Relaxed structures: Pnma Pt2Ge3(100) on P63/mmc Ru(0001)

2 cells of Pt2Ge3(100) on 7 of Ru(0001), with [010] along [5-4-10]; the film is strained by +4.0% and −0.3% in the plane and −1.6% along its normal. The learned potential PET-MAD placed the film on the substrate, for up to three pairs of terminations. DFT then relaxed up to 6 Å on each side of the interface, with the rest of the substrate held and the rest of the film rigid, and the same atoms of each slab alone.

The interface (24 Ge, 16 Pt and 42 Ru atoms), relaxed in r2SCAN+rVV10:
82
Lattice="-1.3496 7.0126 0 -5.3983 -4.6751 0 0 0 40.32" pbc="T T F"
Ru -5.397 -3.118 6.724
Ru -4.048 -0.78 6.724
Ru -1.349 -0.78 6.724
Ru -5.397 1.557 6.724
Ru -2.698 1.557 6.724
Ru -4.048 3.895 6.724
Ru -1.349 3.895 6.724
Ru -5.398 -1.558 8.776
Ru -2.699 -1.558 8.776
Ru -4.049 0.779 8.776
Ru -1.349 0.78 8.776
Ru -5.398 3.117 8.776
Ru -2.699 3.117 8.776
Ru -1.349 5.455 8.776
Ru -5.399 -3.118 10.928
Ru -4.049 -0.78 10.928
Ru -1.35 -0.78 10.928
Ru -5.399 1.557 10.928
Ru -2.7 1.557 10.928
Ru -4.049 3.895 10.928
Ru -1.35 3.895 10.928
Ru -5.399 -1.557 13.078
Ru -2.693 -1.56 13.074
Ru -4.041 0.78 13.073
Ru -1.346 0.784 13.077
Ru -5.388 3.123 13.072
Ru -2.69 3.123 13.082
Ru -1.347 5.454 13.068
Ru -5.389 -3.103 15.189
Ru -4.032 -0.784 15.175
Ru -1.334 -0.774 15.169
Ru -5.382 1.563 15.162
Ru -2.693 1.563 15.189
Ru -4.024 3.905 15.205
Ru -1.333 3.898 15.21
Ru -2.68 -1.519 17.24
Ru -5.379 3.107 17.235
Ru -1.32 5.5 17.246
Ru -5.355 -1.551 17.305
Ru -4.055 0.761 17.271
Ru -1.344 0.778 17.264
Ru -2.67 3.142 17.322
Ge -5.442 -3.421 19.326
Ge -2.735 1.146 19.4
Ge -3.888 3.938 19.352
Ge -1.076 4.183 19.362
Pt -5.234 1.725 19.702
Pt -3.921 -1.074 19.752
Pt -2.573 5.473 20.995
Pt -1.393 2.367 21.138
Ge -4.45 -1.733 22.09
Ge -5.278 1.666 22.099
Ge -1.967 0.374 22.556
Ge -2.674 3.888 22.78
Pt -4.221 0.092 23.723
Pt -4.962 3.566 23.685
Pt -0.903 2.488 23.931
Pt -1.578 5.994 23.931
Ge -2.48 -1.451 24.961
Ge -3.155 2.055 24.961
Ge -5.324 -3.811 25.596
Ge -5.999 -0.305 25.596
Pt -3.666 0.131 26.573
Pt -4.34 3.637 26.573
Ge -1.41 0.558 27.578
Ge -2.085 4.064 27.578
Ge -4.109 -1.779 28.118
Ge -4.784 1.727 28.118
Pt -0.96 2.467 29.107
Pt -1.634 5.973 29.107
Ge -2.607 -1.486 30.105
Ge -3.282 2.021 30.105
Ge -5.17 -3.794 30.732
Ge -5.844 -0.287 30.732
Pt -3.611 0.143 31.814
Pt -4.285 3.649 31.814
Pt -1.564 2.359 31.963
Pt -2.239 5.865 31.963
Ge -4.637 -1.874 32.927
Ge -5.312 1.633 32.927
Ge -1.862 0.481 33.632
Ge -2.537 3.987 33.632

The strained slab of Pnma Pt2Ge3(100) alone (24 Ge and 16 Pt atoms), relaxed in r2SCAN+rVV10:
40
Lattice="-1.3496 7.0126 0 -5.3983 -4.6751 0 0 0 28" pbc="T T F"
Ge -1.129 4.134 6.582
Ge -2.308 -1.492 7.069
Ge -2.949 1.922 7.096
Ge -4.873 -3.842 7.605
Pt -4.295 -0.097 7.695
Pt -1.002 2.586 8.641
Pt -1.591 5.644 8.628
Pt -3.782 3.641 8.725
Ge -4.046 -1.697 9.639
Ge -4.665 1.491 9.643
Ge -1.332 0.475 10.145
Ge -2.014 3.991 10.527
Pt -3.567 0.052 11.41
Pt -4.311 3.556 11.499
Pt -5.674 -2.165 11.605
Pt -6.349 1.342 11.605
Ge -1.852 -1.429 12.635
Ge -2.527 2.078 12.635
Ge -4.696 -3.789 13.27
Ge -5.371 -0.282 13.27
Pt -3.038 0.154 14.246
Pt -3.713 3.66 14.246
Ge -0.782 0.581 15.251
Ge -1.457 4.087 15.251
Ge -3.481 -1.757 15.791
Ge -4.156 1.75 15.791
Pt -5.73 -2.186 16.78
Pt -6.405 1.321 16.78
Ge -1.98 -1.463 17.778
Ge -2.654 2.043 17.778
Ge -4.542 -3.771 18.406
Ge -5.216 -0.265 18.406
Pt -2.983 0.165 19.488
Pt -3.658 3.672 19.488
Pt -0.936 2.382 19.637
Pt -1.611 5.888 19.637
Ge -4.009 -1.851 20.601
Ge -4.684 1.656 20.601
Ge -1.234 0.504 21.306
Ge -1.909 4.01 21.306

The interface (24 Ge, 16 Pt and 42 Ru atoms), relaxed in r2SCAN+rVV10:
82
Lattice="-1.3496 7.0126 0 -5.3983 -4.6751 0 0 0 40.32" pbc="T T F"
Ru -5.397 -3.118 6.564
Ru -4.048 -0.78 6.564
Ru -1.349 -0.78 6.564
Ru -5.397 1.557 6.564
Ru -2.698 1.557 6.564
Ru -4.048 3.895 6.564
Ru -1.349 3.895 6.564
Ru -5.398 -1.558 8.617
Ru -2.699 -1.558 8.617
Ru -4.049 0.779 8.617
Ru -1.349 0.78 8.617
Ru -5.398 3.117 8.617
Ru -2.699 3.117 8.617
Ru -1.349 5.455 8.617
Ru -5.399 -3.118 10.768
Ru -4.049 -0.78 10.768
Ru -1.35 -0.78 10.768
Ru -5.399 1.557 10.768
Ru -2.7 1.557 10.768
Ru -4.049 3.895 10.768
Ru -1.35 3.895 10.768
Ru -5.407 -1.557 12.921
Ru -2.701 -1.558 12.92
Ru -4.053 0.783 12.911
Ru -1.353 0.774 12.916
Ru -5.404 3.108 12.913
Ru -2.702 3.114 12.903
Ru -1.359 5.454 12.918
Ru -5.387 -3.119 15.028
Ru -4.058 -0.769 15.027
Ru -5.414 1.534 15.031
Ru -2.699 1.566 15.015
Ru -4.048 3.881 15
Ru -1.372 3.901 15.023
Ru -1.346 -0.772 15.065
Ru -2.733 -1.59 17.073
Ru -5.398 -1.549 17.087
Ru -4.059 0.789 17.088
Ru -1.358 0.823 17.114
Ru -5.366 3.101 17.074
Ru -2.7 3.095 17.101
Ru -1.344 5.428 17.204
Ge -4.501 -2.661 19.108
Ge -1.674 -0.598 19.051
Ge -5.053 0.637 19.354
Ge -2.367 2.953 19.527
Pt -3.494 -1.08 20.718
Pt -0.9 1.172 20.656
Pt -4.659 2.831 20.804
Pt -1.803 5.177 20.806
Ge -5.793 -1.231 21.848
Ge -3.168 1.178 21.877
Ge -6.389 2.178 22.527
Ge -3.64 4.508 22.463
Pt -3.866 -0.722 23.492
Pt -1.182 1.624 23.47
Ge -5.362 1.012 24.473
Ge -2.663 3.35 24.473
Ge -4.683 -2.498 25.009
Ge -1.984 -0.16 25.009
Pt -4.541 2.775 26.017
Pt -1.841 5.113 26.017
Ge -5.695 -1.369 26.994
Ge -2.996 0.968 26.994
Ge -6.461 2.256 27.629
Ge -3.762 4.593 27.629
Pt -3.913 -0.689 28.658
Pt -1.214 1.649 28.658
Pt -4.165 2.338 28.887
Pt -1.465 4.675 28.887
Ge -4.322 -2.937 29.89
Ge -1.623 -0.6 29.89
Ge -5.09 0.678 30.538
Ge -2.391 3.015 30.538
Pt -3.545 -1.108 31.542
Pt -0.846 1.23 31.542
Ge -6.103 1.837 32.507
Ge -3.403 4.174 32.507
Ge -5.371 -1.728 33.105
Ge -2.671 0.61 33.105
Pt -4.163 2.324 33.794
Pt -1.464 4.661 33.794

The strained slab of Pnma Pt2Ge3(100) alone (24 Ge and 16 Pt atoms), relaxed in r2SCAN+rVV10:
40
Lattice="-1.3496 7.0126 0 -5.3983 -4.6751 0 0 0 28" pbc="T T F"
Ge -4.45 -2.806 6.516
Ge -1.753 -0.466 6.521
Ge -5.066 0.636 7.352
Ge -2.366 2.975 7.352
Pt -3.5 -1.176 8.217
Pt -0.796 1.166 8.217
Pt -4.639 2.874 8.387
Pt -1.941 5.213 8.389
Ge -5.82 -1.216 9.501
Ge -3.119 1.119 9.497
Ge -6.426 2.209 10.119
Ge -3.728 4.546 10.119
Pt -3.901 -0.697 11.115
Pt -1.202 1.64 11.115
Ge -5.383 1.024 12.099
Ge -2.684 3.362 12.099
Ge -4.705 -2.486 12.635
Ge -2.006 -0.148 12.635
Pt -4.562 2.787 13.643
Pt -1.863 5.124 13.643
Ge -5.716 -1.357 14.62
Ge -3.017 0.98 14.62
Ge -6.483 2.268 15.254
Ge -3.784 4.605 15.254
Pt -3.934 -0.677 16.284
Pt -1.235 1.66 16.284
Pt -4.186 2.35 16.512
Pt -1.487 4.687 16.512
Ge -4.343 -2.925 17.515
Ge -1.644 -0.588 17.515
Ge -5.111 0.69 18.164
Ge -2.412 3.027 18.164
Pt -3.566 -1.096 19.167
Pt -0.867 1.242 19.167
Ge -6.124 1.849 20.133
Ge -3.425 4.186 20.133
Ge -5.392 -1.716 20.731
Ge -2.693 0.622 20.731
Pt -4.184 2.336 21.42
Pt -1.485 4.673 21.42
